Relaxed structures: P63/mmc Ti2AlC(0001) on Pm-3m PbTiO3(110)

11 cells of Ti2AlC(0001) on 4 of PbTiO3(110), with [5-4-10] along [001]; the film is strained by +2.5% and −3.9% in the plane and +0.6% along its normal. The learned potential PET-MAD placed the film on the substrate, for up to three pairs of terminations. DFT then relaxed up to 6 Å on each side of the interface, with the rest of the substrate held and the rest of the film rigid, and the same atoms of each slab alone.

The interface (22 Al, 22 C, 84 O, 28 Pb and 72 Ti atoms), relaxed in r2SCAN+rVV10:
228
Lattice="7.8592 0 0 0 11.1145 0 0 0 46.08" pbc="T T F"
O 1.977 3.833 6.938
O 5.907 3.833 6.938
O 1.977 9.391 6.938
O 5.907 9.391 6.938
Pb 0.018 4.952 7.396
Pb 3.948 4.952 7.396
Pb 0.018 10.509 7.396
Pb 3.948 10.509 7.396
O 0.009 2.857 8.393
O 3.939 2.857 8.393
O 0.009 8.415 8.393
O 3.939 8.415 8.393
Ti 1.98 2.837 8.572
Ti 5.91 2.837 8.572
Ti 1.98 8.394 8.572
Ti 5.91 8.394 8.572
O 1.974 1.226 9.548
O 5.903 1.226 9.548
O 1.974 6.783 9.548
O 5.903 6.783 9.548
O 1.962 4.083 9.844
O 5.892 4.083 9.844
O 1.962 9.64 9.844
O 5.892 9.64 9.844
Ti 2.053 0.149 11.048
Ti 5.982 0.149 11.048
Ti 2.053 5.706 11.048
Ti 5.982 5.706 11.048
O 3.922 5.512 11.187
O 7.851 5.512 11.187
O 3.922 11.069 11.187
O 7.851 11.069 11.187
Pb 0.044 3.034 11.264
Pb 3.974 3.034 11.264
Pb 0.044 8.591 11.264
Pb 3.974 8.591 11.264
O 1.965 1.389 12.506
O 5.894 1.389 12.506
O 1.965 4.168 12.506
O 5.894 4.168 12.506
O 1.965 6.947 12.506
O 5.894 6.947 12.506
O 1.965 9.725 12.506
O 5.894 9.725 12.506
Pb 0 0 13.896
Pb 3.93 0 13.896
O 0 2.779 13.896
Ti 1.965 2.779 13.896
O 3.93 2.779 13.896
Ti 5.894 2.779 13.896
Pb 0 5.557 13.896
Pb 3.93 5.557 13.896
O 0 8.336 13.896
Ti 1.965 8.336 13.896
O 3.93 8.336 13.896
Ti 5.894 8.336 13.896
O 1.965 1.389 15.285
O 5.894 1.389 15.285
O 1.965 4.168 15.285
O 5.894 4.168 15.285
O 1.965 6.947 15.285
O 5.894 6.947 15.285
O 1.965 9.725 15.285
O 5.894 9.725 15.285
O 0 0 16.674
Ti 1.965 0 16.674
O 3.93 0 16.674
Ti 5.894 0 16.674
Pb 0 2.779 16.674
Pb 3.93 2.779 16.674
O 0 5.557 16.674
Ti 1.965 5.557 16.674
O 3.93 5.557 16.674
Ti 5.894 5.557 16.674
Pb 0 8.336 16.674
Pb 3.93 8.336 16.674
O 1.965 1.389 18.064
O 5.894 1.389 18.064
O 1.965 4.168 18.064
O 5.894 4.168 18.064
O 1.965 6.947 18.064
O 5.894 6.947 18.064
O 1.965 9.725 18.064
O 5.894 9.725 18.064
Pb 0 0 19.453
Pb 3.93 0 19.453
O 0 2.779 19.453
Ti 1.965 2.779 19.453
O 3.93 2.779 19.453
Ti 5.894 2.779 19.453
Pb 0 5.557 19.453
Pb 3.93 5.557 19.453
O 0 8.336 19.453
Ti 1.965 8.336 19.453
O 3.93 8.336 19.453
Ti 5.894 8.336 19.453
O 1.988 9.764 20.806
O 5.874 9.772 20.842
O 1.978 1.436 20.86
O 5.89 1.467 20.933
O 2.056 4.19 20.88
O 5.816 4.188 20.894
O 1.945 6.992 20.95
O 5.918 7.004 20.963
Pb 3.964 2.708 22.008
Pb 7.789 2.74 22.129
Pb 3.941 8.314 22.143
Pb 7.787 8.307 22.107
O 3.936 0.035 22.23
O 7.848 0.033 22.187
O 0.009 5.373 22.175
Ti 1.946 5.526 22.231
Ti 1.996 11.091 22.176
Ti 5.848 5.542 22.307
O 3.939 5.73 22.281
Ti 5.914 11.07 22.282
O 1.906 1.367 23.603
O 5.946 9.614 23.596
O 1.936 9.679 23.56
O 2.16 4.146 23.698
O 5.741 4.111 23.723
O 5.97 1.392 23.819
O 1.465 6.861 23.847
O 6.313 6.88 23.848
Ti 2.282 2.711 24.815
Ti 1.31 8.47 24.86
Pb 0.215 0.261 24.967
Ti 5.559 2.783 25.008
Pb 7.839 5.165 24.953
Ti 6.373 8.375 25.015
Pb 3.569 6.68 25.13
Pb 3.966 10.286 25.117
O 3.893 2.099 25.598
O 0.128 7.944 26.324
O 6.766 2.266 26.43
O 1.733 9.734 26.406
O 1.719 3.402 26.496
O 4.885 4.236 26.528
O 6.203 10.072 26.461
O 5.551 7.224 26.57
Ti 3.559 2.918 27.631
Ti 5.746 0.729 27.687
Ti 0.653 1.951 27.671
Ti 4.38 5.848 27.748
Ti 2.074 7.952 27.717
Ti 5.01 8.861 27.737
Ti 7.825 9.793 27.71
Ti 6.342 3.81 27.789
Ti 1.41 4.817 27.814
Ti 7.103 6.873 27.767
Ti 2.734 10.835 27.766
C 7.357 0.462 28.823
C 2.358 1.5 28.795
C 5.212 2.473 28.869
C 0.226 3.512 28.938
C 3.098 4.519 28.898
C 0.956 6.552 28.911
C 3.782 7.551 28.877
C 6.641 8.542 28.944
C 4.493 10.578 28.879
C 5.94 5.518 28.968
C 1.635 9.554 29.019
Ti 1.152 0.168 30.025
Ti 4.021 1.152 29.983
Ti 2.635 6.214 30.037
Ti 6.897 2.135 30.053
Ti 1.918 3.14 30.058
Ti 4.742 4.153 30.088
Ti 7.618 5.196 30.086
Ti 5.447 7.212 30.101
Ti 0.464 8.212 30.097
Ti 3.349 9.224 30.06
Ti 6.173 10.247 30.056
Al 5.762 0.819 32.318
Al 0.761 1.829 32.318
Al 3.619 2.84 32.318
Al 6.477 3.85 32.318
Al 1.476 4.861 32.318
Al 4.333 5.871 32.318
Al 7.191 6.882 32.318
Al 2.19 7.892 32.318
Al 5.048 8.902 32.318
Al 0.047 9.913 32.318
Al 2.905 10.923 32.318
Ti 1.222 0.142 34.577
Ti 4.08 1.153 34.577
Ti 6.938 2.163 34.577
Ti 1.936 3.174 34.577
Ti 4.794 4.184 34.577
Ti 7.652 5.194 34.577
Ti 2.651 6.205 34.577
Ti 5.509 7.215 34.577
Ti 0.507 8.226 34.577
Ti 3.365 9.236 34.577
Ti 6.223 10.246 34.577
C 7.405 0.479 35.73
C 2.404 1.49 35.73
C 5.262 2.5 35.73
C 0.26 3.51 35.73
C 3.118 4.521 35.73
C 5.976 5.531 35.73
C 0.975 6.542 35.73
C 3.833 7.552 35.73
C 6.691 8.562 35.73
C 1.689 9.573 35.73
C 4.547 10.583 35.73
Ti 5.729 0.814 36.894
Ti 0.728 1.825 36.894
Ti 3.586 2.835 36.894
Ti 6.444 3.846 36.894
Ti 1.443 4.856 36.894
Ti 4.301 5.867 36.894
Ti 7.158 6.877 36.894
Ti 2.157 7.887 36.894
Ti 5.015 8.898 36.894
Ti 0.014 9.908 36.894
Ti 2.872 10.919 36.894
Al 1.179 0.127 39.138
Al 4.037 1.137 39.138
Al 6.895 2.148 39.138
Al 1.893 3.158 39.138
Al 4.751 4.169 39.138
Al 7.609 5.179 39.138
Al 2.608 6.19 39.138
Al 5.466 7.2 39.138
Al 0.464 8.21 39.138
Al 3.322 9.221 39.138
Al 6.18 10.231 39.138

The strained slab of P63/mmc Ti2AlC(0001) alone (22 Al, 22 C and 44 Ti atoms), relaxed in r2SCAN+rVV10:
88
Lattice="7.8592 0 0 0 11.1145 0 0 0 25.6" pbc="T T F"
Ti 5.676 0.797 7.104
Ti 0.675 1.808 7.104
Ti 3.533 2.818 7.104
Ti 6.391 3.829 7.104
Ti 1.39 4.839 7.104
Ti 4.247 5.85 7.104
Ti 7.105 6.86 7.104
Ti 2.104 7.87 7.104
Ti 4.962 8.881 7.104
Ti 7.82 9.891 7.104
Ti 2.818 10.902 7.104
C 7.357 0.462 8.236
C 2.356 1.472 8.236
C 5.213 2.482 8.236
C 0.212 3.493 8.236
C 3.07 4.503 8.236
C 5.928 5.513 8.236
C 0.927 6.524 8.236
C 3.784 7.534 8.236
C 6.642 8.545 8.236
C 1.641 9.555 8.236
C 4.499 10.566 8.236
Ti 1.174 0.124 9.412
Ti 4.032 1.135 9.412
Ti 6.89 2.145 9.412
Ti 1.888 3.156 9.412
Ti 4.746 4.166 9.412
Ti 7.604 5.176 9.412
Ti 2.603 6.187 9.412
Ti 5.46 7.197 9.412
Ti 0.459 8.208 9.412
Ti 3.317 9.218 9.412
Ti 6.175 10.229 9.412
Al 5.755 0.806 11.682
Al 0.754 1.817 11.682
Al 3.612 2.827 11.682
Al 6.47 3.837 11.682
Al 1.469 4.848 11.682
Al 4.326 5.858 11.682
Al 7.184 6.869 11.682
Al 2.183 7.879 11.682
Al 5.041 8.889 11.682
Al 0.04 9.9 11.682
Al 2.897 10.91 11.682
Ti 1.215 0.129 13.94
Ti 4.073 1.14 13.94
Ti 6.931 2.15 13.94
Ti 1.929 3.161 13.94
Ti 4.787 4.171 13.94
Ti 7.645 5.181 13.94
Ti 2.644 6.192 13.94
Ti 5.502 7.202 13.94
Ti 0.5 8.213 13.94
Ti 3.358 9.223 13.94
Ti 6.216 10.233 13.94
C 7.398 0.466 15.094
C 2.397 1.477 15.094
C 5.255 2.487 15.094
C 0.253 3.497 15.094
C 3.111 4.508 15.094
C 5.969 5.518 15.094
C 0.968 6.529 15.094
C 3.826 7.539 15.094
C 6.684 8.55 15.094
C 1.682 9.56 15.094
C 4.54 10.57 15.094
Ti 5.722 0.801 16.257
Ti 0.721 1.812 16.257
Ti 3.579 2.822 16.257
Ti 6.437 3.833 16.257
Ti 1.436 4.843 16.257
Ti 4.293 5.854 16.257
Ti 7.151 6.864 16.257
Ti 2.15 7.874 16.257
Ti 5.008 8.885 16.257
Ti 0.007 9.895 16.257
Ti 2.865 10.906 16.257
Al 1.172 0.114 18.501
Al 4.03 1.125 18.501
Al 6.888 2.135 18.501
Al 1.886 3.145 18.501
Al 4.744 4.156 18.501
Al 7.602 5.166 18.501
Al 2.601 6.177 18.501
Al 5.459 7.187 18.501
Al 0.457 8.197 18.501
Al 3.315 9.208 18.501
Al 6.173 10.218 18.501
